Relaxed surfaces of Si4La4Be63 (P-6)

Miller indices refer to the conventional cell with roughly a = 3.9 Å, c = 53.4 Å. A slab's termination, or an adsorbate's site, needn't be the most stable one. Unless it was free, the lattice is the bulk crystal's, which may come from another functional.

A (0001) slab with Be45 beyond the crystal's formula (108 Be, 4 La and 4 Si atoms), relaxed in r2SCAN:
116
Lattice="3.9393 0 0 -1.9696 3.4115 0 0 0 94.0854" pbc="T T F"
Be 1.314 0 7.784
Be -0.657 1.138 7.784
Be 1.313 2.274 7.784
Be 0 0 9.606
Be 1.97 1.137 9.607
Be 0 2.274 9.607
Be 1.313 0 11.405
Be -0.657 1.137 11.405
Be 1.313 2.274 11.405
Be 0 0 13.197
Be 1.97 1.137 13.197
Be 0 2.274 13.197
Be 1.313 0 14.982
Be -0.657 1.137 14.982
Be 1.313 2.274 14.982
Be 0 0 16.766
Be 1.97 1.137 16.766
Be 0 2.274 16.766
Be 1.313 0 18.55
Be -0.657 1.137 18.55
Be 1.313 2.274 18.55
Be 0 0 20.333
Be 1.97 1.137 20.333
Be 0 2.274 20.333
Be 1.314 0 22.116
Be -0.657 1.138 22.116
Be 1.313 2.274 22.116
Be 0 0 23.9
Be 1.97 1.137 23.899
Be 0 2.274 23.899
Be 1.314 0 25.682
Be -0.657 1.138 25.682
Be 1.313 2.274 25.682
Be 0 0 27.469
Be 1.97 1.137 27.465
Be 0 2.274 27.465
Be 1.315 0 29.251
Be -0.657 1.138 29.251
Be 1.312 2.273 29.251
Be 0 0 31.044
Be 1.97 1.137 31.032
Be 0 2.274 31.033
Be 1.315 0 32.825
Be -0.658 1.139 32.825
Be 1.312 2.272 32.825
Be 1.97 1.137 34.603
Be 0 2.274 34.605
Be 0 0 34.658
Be -0.668 1.158 36.44
Be 1.301 2.254 36.44
Be -0.632 3.411 36.44
Be 1.97 1.137 38.193
Be 0 2.274 38.196
La 0 0 40.256
Be 1.97 1.137 42.556
Si 0 2.274 42.551
La 0 0 44.784
Si 1.97 1.137 47.043
Si 0 2.274 47.043
La 0 0 49.302
Be 1.97 1.137 51.53
Si 0 2.274 51.534
La 0 0 53.829
Be 1.97 1.137 55.893
Be 0 2.274 55.889
Be -0.668 1.158 57.645
Be 1.301 2.254 57.645
Be -0.632 3.411 57.645
Be 0 0 59.427
Be 1.97 1.137 59.482
Be 0 2.274 59.481
Be 1.315 0 61.261
Be -0.658 1.139 61.261
Be 1.312 2.272 61.261
Be 0 0 63.041
Be 1.97 1.137 63.053
Be 0 2.274 63.053
Be 1.315 0 64.835
Be -0.657 1.138 64.835
Be 1.312 2.273 64.835
Be 0 0 66.616
Be 1.97 1.137 66.62
Be 0 2.274 66.62
Be 1.314 0 68.403
Be -0.657 1.138 68.403
Be 1.313 2.274 68.403
Be 0 0 70.185
Be 1.97 1.137 70.186
Be 0 2.274 70.186
Be 1.314 0 71.969
Be -0.657 1.138 71.969
Be 1.313 2.274 71.969
Be 0 0 73.752
Be 1.97 1.137 73.752
Be 0 2.274 73.752
Be 1.313 0 75.535
Be -0.657 1.137 75.535
Be 1.313 2.274 75.535
Be 0 0 77.319
Be 1.97 1.137 77.319
Be 0 2.274 77.319
Be 1.313 0 79.104
Be -0.657 1.137 79.104
Be 1.313 2.274 79.104
Be 0 0 80.889
Be 1.97 1.137 80.889
Be 0 2.274 80.889
Be 1.313 0 82.681
Be -0.657 1.137 82.681
Be 1.313 2.274 82.681
Be 0 0 84.479
Be 1.97 1.137 84.478
Be 0 2.274 84.478
Be 1.314 0 86.302
Be -0.657 1.138 86.302
Be 1.313 2.274 86.302

A (0001) slab with Be51 beyond the crystal's formula (114 Be, 4 La and 4 Si atoms), relaxed in r2SCAN:
122
Lattice="3.9393 0 0 -1.9696 3.4115 0 0 0 97.7496" pbc="T T F"
Be 0 0 7.825
Be 1.97 1.137 7.826
Be 0 2.274 7.826
Be 1.313 0 9.65
Be -0.657 1.137 9.65
Be 1.313 2.274 9.65
Be 0 0 11.448
Be 1.97 1.137 11.449
Be 0 2.274 11.449
Be 1.313 0 13.241
Be -0.657 1.137 13.241
Be 1.313 2.274 13.241
Be 0 0 15.026
Be 1.97 1.137 15.026
Be 0 2.274 15.026
Be 1.313 0 16.811
Be -0.657 1.137 16.811
Be 1.313 2.274 16.811
Be 0 0 18.595
Be 1.97 1.137 18.595
Be 0 2.274 18.595
Be 1.313 0 20.378
Be -0.657 1.137 20.378
Be 1.313 2.274 20.378
Be 0 0 22.161
Be 1.97 1.137 22.161
Be 0 2.274 22.161
Be 1.314 0 23.945
Be -0.657 1.138 23.945
Be 1.313 2.274 23.945
Be 0 0 25.729
Be 1.97 1.137 25.727
Be 0 2.274 25.727
Be 1.314 0 27.511
Be -0.657 1.138 27.511
Be 1.313 2.274 27.511
Be 0 0 29.298
Be 1.97 1.137 29.294
Be 0 2.274 29.294
Be 1.315 0 31.08
Be -0.657 1.138 31.08
Be 1.312 2.273 31.08
Be 0 0 32.873
Be 1.97 1.137 32.861
Be 0 2.274 32.862
Be 1.315 0 34.654
Be -0.658 1.139 34.654
Be 1.312 2.272 34.654
Be 1.97 1.137 36.433
Be 0 2.274 36.434
Be 0 0 36.488
Be -0.668 1.158 38.27
Be 1.301 2.254 38.27
Be -0.633 3.411 38.27
Be 1.97 1.137 40.022
Be 0 2.274 40.026
La 0 0 42.087
Be 1.97 1.137 44.386
Si 0 2.274 44.382
La 0 0 46.615
Si 1.97 1.137 48.875
Si 0 2.274 48.875
La 0 0 51.134
Be 1.97 1.137 53.363
Si 0 2.274 53.368
La 0 0 55.663
Be 1.97 1.137 57.727
Be 0 2.274 57.723
Be -0.668 1.158 59.479
Be 1.301 2.254 59.479
Be -0.633 3.411 59.479
Be 0 0 61.262
Be 1.97 1.137 61.317
Be 0 2.274 61.315
Be 1.315 0 63.096
Be -0.658 1.139 63.096
Be 1.312 2.272 63.096
Be 0 0 64.876
Be 1.97 1.137 64.888
Be 0 2.274 64.888
Be 1.315 0 66.67
Be -0.657 1.138 66.67
Be 1.312 2.273 66.67
Be 0 0 68.452
Be 1.97 1.137 68.456
Be 0 2.274 68.456
Be 1.314 0 70.239
Be -0.657 1.138 70.239
Be 1.313 2.274 70.239
Be 0 0 72.021
Be 1.97 1.137 72.022
Be 0 2.274 72.022
Be 1.314 0 73.805
Be -0.657 1.138 73.805
Be 1.313 2.274 73.805
Be 0 0 75.588
Be 1.97 1.137 75.589
Be 0 2.274 75.589
Be 1.313 0 77.371
Be -0.657 1.137 77.371
Be 1.313 2.274 77.371
Be 0 0 79.155
Be 1.97 1.137 79.155
Be 0 2.274 79.155
Be 1.313 0 80.939
Be -0.657 1.137 80.939
Be 1.313 2.274 80.939
Be 0 0 82.724
Be 1.97 1.137 82.723
Be 0 2.274 82.723
Be 1.313 0 84.509
Be -0.657 1.137 84.509
Be 1.313 2.274 84.509
Be 0 0 86.301
Be 1.97 1.137 86.301
Be 0 2.274 86.301
Be 1.313 0 88.099
Be -0.657 1.137 88.099
Be 1.313 2.274 88.099
Be 0 0 89.925
Be 1.97 1.137 89.923
Be 0 2.274 89.923

A (0001) slab with Be57 beyond the crystal's formula (120 Be, 4 La and 4 Si atoms), relaxed in r2SCAN:
128
Lattice="3.9393 0 0 -1.9696 3.4115 0 0 0 101.3147" pbc="T T F"
Be 1.315 0 7.841
Be -0.657 1.138 7.841
Be 1.312 2.273 7.841
Be 0 0 9.661
Be 1.97 1.137 9.665
Be 0 2.274 9.664
Be 1.313 0 11.461
Be -0.657 1.137 11.461
Be 1.313 2.274 11.461
Be 0 0 13.252
Be 1.97 1.137 13.253
Be 0 2.274 13.253
Be 1.313 0 15.038
Be -0.657 1.138 15.038
Be 1.313 2.274 15.038
Be 0 0 16.822
Be 1.97 1.137 16.823
Be 0 2.274 16.823
Be 1.313 0 18.606
Be -0.657 1.137 18.606
Be 1.313 2.274 18.606
Be 0 0 20.389
Be 1.97 1.137 20.39
Be 0 2.274 20.39
Be 1.313 0 22.172
Be -0.657 1.137 22.172
Be 1.313 2.274 22.172
Be 0 0 23.956
Be 1.97 1.137 23.955
Be 0 2.274 23.955
Be 1.314 0 25.738
Be -0.657 1.138 25.738
Be 1.313 2.274 25.738
Be 0 0 27.523
Be 1.97 1.137 27.521
Be 0 2.274 27.521
Be 1.314 0 29.305
Be -0.657 1.138 29.305
Be 1.313 2.274 29.305
Be 0 0 31.091
Be 1.97 1.137 31.087
Be 0 2.274 31.087
Be 1.314 0 32.873
Be -0.657 1.138 32.873
Be 1.312 2.273 32.873
Be 0 0 34.667
Be 1.97 1.137 34.655
Be 0 2.274 34.655
Be 1.315 0 36.447
Be -0.658 1.139 36.447
Be 1.312 2.272 36.447
Be 1.97 1.137 38.225
Be 0 2.274 38.227
Be 0 0 38.28
Be -0.668 1.158 40.063
Be 1.301 2.254 40.063
Be -0.633 3.411 40.063
Be 1.97 1.137 41.814
Be 0 2.274 41.817
La 0 0 43.875
Be 1.97 1.137 46.173
Si 0 2.274 46.168
La 0 0 48.399
Si 1.97 1.137 50.657
Si 0 2.274 50.657
La 0 0 52.915
Be 1.97 1.137 55.142
Si 0 2.274 55.146
La 0 0 57.439
Be 1.97 1.137 59.501
Be 0 2.274 59.497
Be -0.668 1.158 61.252
Be 1.301 2.254 61.252
Be -0.633 3.411 61.252
Be 0 0 63.035
Be 1.97 1.137 63.089
Be 0 2.274 63.088
Be 1.315 0 64.868
Be -0.658 1.139 64.868
Be 1.312 2.272 64.868
Be 0 0 66.648
Be 1.97 1.137 66.66
Be 0 2.274 66.66
Be 1.314 0 68.442
Be -0.657 1.138 68.442
Be 1.312 2.273 68.442
Be 0 0 70.223
Be 1.97 1.137 70.227
Be 0 2.274 70.227
Be 1.314 0 72.01
Be -0.657 1.138 72.01
Be 1.313 2.274 72.01
Be 0 0 73.792
Be 1.97 1.137 73.793
Be 0 2.274 73.793
Be 1.314 0 75.576
Be -0.657 1.138 75.576
Be 1.313 2.274 75.576
Be 0 0 77.359
Be 1.97 1.137 77.359
Be 0 2.274 77.359
Be 1.313 0 79.143
Be -0.657 1.137 79.143
Be 1.313 2.274 79.143
Be 0 0 80.925
Be 1.97 1.137 80.925
Be 0 2.274 80.925
Be 1.313 0 82.709
Be -0.657 1.137 82.709
Be 1.313 2.274 82.709
Be 0 0 84.493
Be 1.97 1.137 84.492
Be 0 2.274 84.492
Be 1.313 0 86.277
Be -0.657 1.138 86.277
Be 1.313 2.274 86.277
Be 0 0 88.063
Be 1.97 1.137 88.061
Be 0 2.274 88.061
Be 1.313 0 89.853
Be -0.657 1.137 89.853
Be 1.313 2.274 89.853
Be 0 0 91.653
Be 1.97 1.137 91.65
Be 0 2.274 91.65
Be 1.315 0 93.474
Be -0.657 1.138 93.474
Be 1.312 2.273 93.474

A (0001) slab with Be2La4Si4 beyond the crystal's formula (65 Be, 8 La and 8 Si atoms), relaxed in r2SCAN:
81
Lattice="3.9393 0 0 -1.9696 3.4115 0 0 0 82.6458" pbc="T T F"
La 0 0 8.046
Be 1.97 1.137 10.071
Si 0 2.274 10.151
La 0 0 12.392
Si 1.97 1.137 14.6
Si 0 2.274 14.679
La 0 0 16.888
Be 1.97 1.137 19.114
Si 0 2.274 19.122
La 0 0 21.417
Be 1.97 1.137 23.472
Be 0 2.274 23.468
Be -0.668 1.157 25.221
Be 1.301 2.255 25.221
Be -0.633 3.411 25.221
Be 0 0 27.004
Be 1.97 1.137 27.057
Be 0 2.274 27.056
Be 1.315 0 28.835
Be -0.657 1.139 28.835
Be 1.312 2.273 28.835
Be 0 0 30.616
Be 1.97 1.137 30.627
Be 0 2.274 30.627
Be 1.314 0 32.408
Be -0.657 1.138 32.408
Be 1.313 2.273 32.408
Be 0 0 34.19
Be 1.97 1.137 34.194
Be 0 2.274 34.194
Be 1.314 0 35.976
Be -0.657 1.138 35.976
Be 1.313 2.274 35.976
Be 0 0 37.757
Be 1.97 1.137 37.758
Be 0 2.274 37.758
Be 1.313 0 39.541
Be -0.657 1.137 39.541
Be 1.313 2.274 39.541
Be 0 0 41.323
Be 1.97 1.137 41.323
Be 0 2.274 41.323
Be 1.313 0 43.105
Be -0.657 1.137 43.105
Be 1.313 2.274 43.105
Be 0 0 44.889
Be 1.97 1.137 44.887
Be 0 2.274 44.887
Be 1.314 0 46.67
Be -0.657 1.138 46.67
Be 1.313 2.274 46.67
Be 0 0 48.456
Be 1.97 1.137 48.452
Be 0 2.274 48.452
Be 1.314 0 50.237
Be -0.657 1.138 50.237
Be 1.313 2.273 50.237
Be 0 0 52.03
Be 1.97 1.137 52.019
Be 0 2.274 52.019
Be 1.315 0 53.81
Be -0.657 1.139 53.81
Be 1.312 2.273 53.81
Be 0 0 55.642
Be 1.97 1.137 55.589
Be 0 2.274 55.59
Be -0.668 1.157 57.425
Be 1.301 2.255 57.425
Be -0.633 3.411 57.425
Be 1.97 1.137 59.174
Be 0 2.274 59.178
La 0 0 61.229
Be 1.97 1.137 63.532
Si 0 2.274 63.524
La 0 0 65.758
Si 1.97 1.137 68.046
Si 0 2.274 67.966
La 0 0 70.254
Si 0 2.274 72.495
Be 1.97 1.137 72.575
La 0 0 74.6

A (0001) slab (126 Be, 8 La and 8 Si atoms), relaxed in r2SCAN:
142
Lattice="3.9393 0 0 0 6.823 0 0 0 69.0714" pbc="T T F"
Si 0 4.488 8.124
Si 1.969 5.799 8.097
La 3.939 0.055 10.1
La 1.969 3.378 10.085
Be 3.939 4.552 12.229
Be 1.969 1.14 12.325
Si 3.939 2.28 12.337
Si 1.969 5.681 12.262
La 1.969 3.422 14.602
La 3.938 6.809 14.594
Be 1.966 1.132 16.649
Be 3.935 2.275 16.647
Be 0.002 4.549 16.665
Be 1.971 5.684 16.658
Be 3.272 1.155 18.403
Be 1.303 2.254 18.401
Be 3.307 3.41 18.408
Be 1.304 4.568 18.41
Be 3.271 5.664 18.411
Be 1.336 6.821 18.407
Be 1.97 1.136 20.241
Be 0 2.273 20.24
Be 1.971 3.41 20.19
Be 0 4.547 20.245
Be 1.969 5.685 20.243
Be 0.001 6.822 20.189
Be 3.282 1.138 22.023
Be 1.312 2.271 22.023
Be 3.285 3.41 22.024
Be 1.312 4.549 22.025
Be 3.282 5.683 22.024
Be 1.315 6.822 22.023
Be 1.97 1.136 23.82
Be 0.001 2.273 23.82
Be 1.97 3.41 23.809
Be 0.001 4.548 23.821
Be 1.97 5.684 23.82
Be 0.001 6.822 23.808
Be 3.281 1.138 25.606
Be 1.311 2.272 25.606
Be 3.284 3.41 25.606
Be 1.311 4.549 25.607
Be 3.281 5.683 25.606
Be 1.314 6.822 25.606
Be 1.971 1.136 27.395
Be 0.001 2.273 27.395
Be 1.97 3.41 27.391
Be 0.001 4.548 27.395
Be 1.97 5.684 27.395
Be 0.001 6.822 27.391
Be 3.281 1.137 29.18
Be 1.312 2.272 29.18
Be 3.282 3.41 29.18
Be 1.312 4.548 29.18
Be 3.281 5.684 29.18
Be 1.313 6.822 29.18
Be 1.971 1.136 30.966
Be 0.001 2.273 30.966
Be 1.971 3.41 30.964
Be 0.001 4.548 30.966
Be 1.971 5.685 30.966
Be 0.001 6.822 30.964
Be 3.281 1.136 32.751
Be 1.312 2.273 32.751
Be 3.282 3.41 32.751
Be 1.312 4.548 32.751
Be 3.281 5.684 32.751
Be 1.313 6.822 32.751
Be 1.971 1.136 34.536
Be 0.001 2.273 34.536
Be 1.971 3.41 34.536
Be 0.001 4.548 34.536
Be 1.971 5.685 34.536
Be 0.001 6.822 34.536
Be 3.281 1.136 36.321
Be 1.312 2.273 36.321
Be 3.282 3.41 36.321
Be 1.312 4.548 36.321
Be 3.281 5.684 36.321
Be 1.313 6.822 36.321
Be 1.971 1.136 38.106
Be 0.001 2.273 38.106
Be 1.971 3.41 38.107
Be 0.001 4.548 38.106
Be 1.971 5.685 38.106
Be 0.001 6.822 38.107
Be 3.281 1.137 39.892
Be 1.312 2.272 39.892
Be 3.282 3.41 39.892
Be 1.312 4.548 39.892
Be 3.281 5.684 39.892
Be 1.313 6.822 39.892
Be 1.971 1.136 41.676
Be 0.001 2.273 41.677
Be 1.97 3.41 41.681
Be 0.001 4.548 41.677
Be 1.971 5.684 41.677
Be 0.001 6.822 41.681
Be 3.281 1.137 43.465
Be 1.311 2.271 43.465
Be 3.284 3.41 43.465
Be 1.311 4.549 43.466
Be 3.281 5.683 43.465
Be 1.314 6.822 43.465
Be 1.97 1.136 45.251
Be 0.001 2.273 45.251
Be 1.97 3.41 45.263
Be 0.001 4.548 45.252
Be 1.97 5.684 45.252
Be 0.001 6.822 45.263
Be 3.282 1.138 47.047
Be 1.312 2.271 47.047
Be 3.285 3.41 47.048
Be 1.312 4.549 47.049
Be 3.282 5.683 47.049
Be 1.315 6.822 47.048
Be 1.97 1.135 48.826
Be 0 2.273 48.828
Be 0 4.547 48.83
Be 1.97 5.685 48.831
Be 1.97 3.41 48.882
Be 0.001 6.821 48.882
Be 3.273 1.157 50.661
Be 1.302 2.253 50.66
Be 3.306 3.409 50.665
Be 1.303 4.566 50.669
Be 3.273 5.666 50.67
Be 1.338 6.822 50.663
Be 1.971 1.137 52.406
Be 0.002 2.272 52.413
Be 3.935 4.544 52.423
Be 1.965 5.687 52.425
La 3.938 0.011 54.469
La 1.969 3.398 54.478
Be 3.939 4.551 56.747
Si 1.969 5.692 56.734
Be 1.969 1.141 56.842
Si 3.939 2.269 56.809
La 1.969 3.467 58.972
La 0 6.79 58.987
Si 1.969 1.076 60.947
Si 0 2.388 60.974

A (0001) slab with Be2La2Si4 beyond the crystal's formula (65 Be, 6 La and 8 Si atoms), relaxed in r2SCAN:
79
Lattice="3.9393 0 0 -1.9696 3.4115 0 0 0 78.0513" pbc="T T F"
Be 1.97 1.137 7.8
Si 0 2.274 7.941
La 0 0 9.91
Si 1.97 1.137 12.106
Si 0 2.274 12.44
La 0 0 14.583
Be 1.97 1.137 16.806
Si 0 2.274 16.81
La 0 0 19.102
Be 1.97 1.137 21.168
Be 0 2.274 21.165
Be 1.336 0 22.919
Be -0.668 1.157 22.919
Be 1.301 2.254 22.919
Be 0 0 24.703
Be 1.97 1.137 24.756
Be 0 2.274 24.754
Be 1.315 0 26.535
Be -0.658 1.139 26.535
Be 1.312 2.272 26.535
Be 0 0 28.316
Be 1.97 1.137 28.327
Be 0 2.274 28.327
Be 1.314 0 30.109
Be -0.657 1.138 30.109
Be 1.312 2.273 30.109
Be 0 0 31.891
Be 1.97 1.137 31.894
Be 0 2.274 31.894
Be 1.314 0 33.677
Be -0.657 1.138 33.677
Be 1.313 2.274 33.677
Be 0 0 35.459
Be 1.97 1.137 35.46
Be 0 2.274 35.46
Be 1.313 0 37.243
Be -0.657 1.137 37.243
Be 1.313 2.274 37.243
Be 0 0 39.026
Be 1.97 1.137 39.026
Be 0 2.274 39.026
Be 1.313 0 40.808
Be -0.657 1.137 40.808
Be 1.313 2.274 40.808
Be 0 0 42.592
Be 1.97 1.137 42.591
Be 0 2.274 42.591
Be 1.314 0 44.374
Be -0.657 1.138 44.374
Be 1.313 2.274 44.374
Be 0 0 46.161
Be 1.97 1.137 46.157
Be 0 2.274 46.157
Be 1.314 0 47.943
Be -0.657 1.138 47.943
Be 1.312 2.273 47.943
Be 0 0 49.736
Be 1.97 1.137 49.725
Be 0 2.274 49.725
Be 1.315 0 51.517
Be -0.658 1.139 51.517
Be 1.312 2.272 51.517
Be 0 0 53.349
Be 1.97 1.137 53.296
Be 0 2.274 53.297
Be 1.336 0 55.132
Be -0.668 1.157 55.132
Be 1.301 2.254 55.132
Be 1.97 1.137 56.883
Be 0 2.274 56.886
La 0 0 58.949
Be 1.97 1.137 61.245
Si 0 2.274 61.242
La 0 0 63.468
Si 0 2.274 65.612
Si 1.97 1.137 65.945
La 0 0 68.141
Si 0 2.274 70.11
Be 1.97 1.137 70.251

A (0001) slab with Be116Si6 beyond the crystal's formula (242 Be, 8 La and 14 Si atoms), relaxed in r2SCAN:
264
Lattice="3.9393 0 0 0 6.823 0 0 0 104.8206" pbc="T T F"
Si 0.021 2.148 7.612
Si 3.936 4.498 7.643
Si 1.964 5.8 7.607
Be 1.991 1.179 7.777
Be 1.342 0.02 9.628
Be 3.269 1.162 9.636
Be 1.3 2.244 9.608
Be 3.315 3.388 9.641
Be 1.297 4.586 9.635
Be 3.26 5.667 9.644
Be 0.002 0.003 11.39
Be 1.974 1.139 11.434
Be 0.004 2.27 11.442
Be 1.964 3.41 11.375
Be 3.936 4.55 11.442
Be 1.967 5.69 11.439
Be 1.308 0.002 13.211
Be 3.285 1.133 13.214
Be 1.314 2.276 13.207
Be 3.278 3.41 13.208
Be 1.313 4.547 13.206
Be 3.283 5.692 13.211
Be 0.001 0 14.994
Be 1.97 1.137 14.999
Be 0 2.275 15.002
Be 1.969 3.413 14.988
Be 0 4.55 15.001
Be 1.97 5.686 15
Be 1.312 0 16.784
Be 3.282 1.137 16.786
Be 1.312 2.274 16.782
Be 3.282 3.412 16.783
Be 1.311 4.55 16.783
Be 3.281 5.686 16.784
Be 0.001 0 18.567
Be 1.97 1.137 18.57
Be 0 2.275 18.572
Be 1.97 3.412 18.565
Be 0.001 4.549 18.571
Be 1.971 5.686 18.57
Be 1.312 0 20.354
Be 3.281 1.137 20.354
Be 1.311 2.274 20.353
Be 3.282 3.412 20.354
Be 1.311 4.549 20.353
Be 3.281 5.686 20.354
Be 0.001 0 22.137
Be 1.97 1.137 22.138
Be 0 2.274 22.139
Be 1.97 3.412 22.136
Be 0.001 4.549 22.139
Be 1.97 5.686 22.139
Be 1.312 0 23.922
Be 3.281 1.137 23.922
Be 1.311 2.274 23.922
Be 3.282 3.412 23.922
Be 1.311 4.549 23.922
Be 3.281 5.686 23.922
Be 0.001 0 25.706
Be 1.97 1.137 25.706
Be 0.001 2.274 25.706
Be 1.97 3.412 25.705
Be 0.001 4.549 25.706
Be 1.97 5.686 25.706
Be 1.312 0 27.49
Be 3.281 1.137 27.49
Be 1.311 2.274 27.49
Be 3.282 3.412 27.49
Be 1.312 4.549 27.49
Be 3.281 5.685 27.49
Be 0.001 0 29.275
Be 1.971 1.137 29.274
Be 0.001 2.274 29.274
Be 1.97 3.411 29.274
Be 0.001 4.549 29.274
Be 1.97 5.686 29.274
Be 1.313 0 31.059
Be 3.281 1.138 31.059
Be 1.311 2.274 31.059
Be 3.282 3.411 31.059
Be 1.311 4.549 31.059
Be 3.281 5.685 31.059
Be 0 0 32.847
Be 1.97 1.137 32.843
Be 0.001 2.274 32.843
Be 1.97 3.411 32.847
Be 0.001 4.549 32.843
Be 1.97 5.686 32.843
Be 1.314 0 34.631
Be 3.281 1.139 34.631
Be 1.311 2.272 34.631
Be 3.284 3.411 34.631
Be 1.311 4.55 34.631
Be 3.281 5.684 34.631
Be 0 0 36.427
Be 1.97 1.137 36.416
Be 0 2.274 36.416
Be 1.97 3.411 36.427
Be 0 4.549 36.416
Be 1.97 5.686 36.416
Be 1.315 0 38.212
Be 3.281 1.139 38.212
Be 1.312 2.272 38.212
Be 3.285 3.411 38.212
Be 1.312 4.551 38.212
Be 3.281 5.684 38.212
Be 0.001 0 40.045
Be 1.969 1.136 39.991
Be 0 2.275 39.993
Be 1.97 3.412 40.045
Be 0 4.548 39.992
Be 1.969 5.686 39.993
Be 1.336 0 41.827
Be 3.272 1.157 41.827
Be 1.302 2.255 41.826
Be 3.306 3.411 41.827
Be 1.303 4.568 41.827
Be 3.272 5.667 41.827
Be 1.969 1.137 43.575
Be 0 2.275 43.579
Be 0 4.548 43.575
Be 1.969 5.686 43.578
La 0 0.001 45.63
La 1.97 3.412 45.63
Be 1.97 1.138 47.926
Si 0 2.276 47.923
Be 0 4.551 47.926
Si 1.97 5.687 47.923
La 0.001 0.002 50.155
La 1.97 3.414 50.155
Si 1.97 1.139 52.41
Si 0.001 2.277 52.41
Si 0.001 4.55 52.41
Si 1.97 5.689 52.41
La 0.001 0.002 54.666
La 1.97 3.414 54.666
Be 1.97 1.138 56.895
Si 0 2.276 56.898
Be 0 4.551 56.895
Si 1.97 5.687 56.898
La 0 0.001 59.19
La 1.97 3.412 59.19
Be 1.969 1.137 61.246
Be 0 2.275 61.242
Be 0 4.548 61.246
Be 1.969 5.686 61.242
Be 1.336 0 62.993
Be 3.272 1.157 62.994
Be 1.302 2.255 62.994
Be 3.306 3.411 62.993
Be 1.303 4.568 62.993
Be 3.272 5.667 62.994
Be 0.001 0 64.776
Be 1.969 1.136 64.829
Be 0 2.275 64.828
Be 1.97 3.412 64.776
Be 0 4.548 64.829
Be 1.969 5.686 64.828
Be 1.315 0 66.609
Be 3.281 1.139 66.609
Be 1.312 2.272 66.609
Be 3.285 3.411 66.609
Be 1.312 4.551 66.609
Be 3.281 5.684 66.609
Be 0 0 68.393
Be 1.97 1.137 68.404
Be 0 2.274 68.404
Be 1.97 3.411 68.393
Be 0 4.549 68.404
Be 1.97 5.686 68.404
Be 1.314 0 70.19
Be 3.281 1.139 70.19
Be 1.311 2.272 70.19
Be 3.284 3.411 70.19
Be 1.311 4.55 70.19
Be 3.281 5.684 70.19
Be 0 0 71.974
Be 1.97 1.137 71.977
Be 0.001 2.274 71.977
Be 1.97 3.411 71.974
Be 0.001 4.549 71.977
Be 1.97 5.686 71.977
Be 1.313 0 73.762
Be 3.281 1.138 73.762
Be 1.311 2.274 73.762
Be 3.282 3.411 73.762
Be 1.311 4.549 73.762
Be 3.281 5.685 73.762
Be 0.001 0 75.546
Be 1.971 1.137 75.547
Be 0.001 2.274 75.546
Be 1.97 3.411 75.546
Be 0.001 4.549 75.547
Be 1.97 5.686 75.547
Be 1.312 0 77.331
Be 3.281 1.137 77.331
Be 1.311 2.274 77.331
Be 3.282 3.412 77.331
Be 1.312 4.549 77.331
Be 3.281 5.685 77.331
Be 0.001 0 79.115
Be 1.97 1.137 79.114
Be 0.001 2.274 79.114
Be 1.97 3.412 79.116
Be 0.001 4.549 79.114
Be 1.97 5.686 79.115
Be 1.312 0 80.899
Be 3.281 1.137 80.898
Be 1.311 2.274 80.899
Be 3.282 3.412 80.899
Be 1.311 4.549 80.899
Be 3.281 5.686 80.899
Be 0.001 0 82.684
Be 1.97 1.137 82.682
Be 0 2.274 82.681
Be 1.97 3.412 82.685
Be 0.001 4.549 82.682
Be 1.97 5.686 82.682
Be 1.312 0 84.467
Be 3.281 1.137 84.466
Be 1.311 2.274 84.468
Be 3.282 3.412 84.467
Be 1.311 4.549 84.467
Be 3.281 5.686 84.466
Be 0 2.275 86.249
Be 0.001 4.549 86.25
Be 0.001 0 86.253
Be 1.97 1.137 86.251
Be 1.97 3.412 86.256
Be 1.971 5.686 86.25
Be 1.312 0 88.036
Be 3.282 1.137 88.035
Be 1.312 2.274 88.038
Be 3.282 3.412 88.037
Be 1.311 4.55 88.038
Be 3.281 5.686 88.036
Be 0.001 0 89.827
Be 1.97 1.137 89.821
Be 0 2.275 89.818
Be 1.969 3.413 89.833
Be 0 4.55 89.82
Be 1.97 5.686 89.82
Be 1.308 0.002 91.61
Be 3.285 1.133 91.607
Be 1.314 2.276 91.614
Be 3.278 3.41 91.613
Be 1.313 4.547 91.614
Be 3.283 5.692 91.61
Be 0.002 0.003 93.43
Be 1.974 1.139 93.387
Be 0.004 2.27 93.379
Be 1.964 3.41 93.445
Be 3.936 4.55 93.379
Be 1.967 5.69 93.381
Be 1.342 0.02 95.192
Be 3.269 1.162 95.184
Be 1.3 2.244 95.213
Be 3.315 3.388 95.179
Be 1.297 4.586 95.186
Be 3.26 5.667 95.176
Be 1.991 1.179 97.044
Si 0.021 2.148 97.209
Si 3.936 4.498 97.177
Si 1.964 5.8 97.214
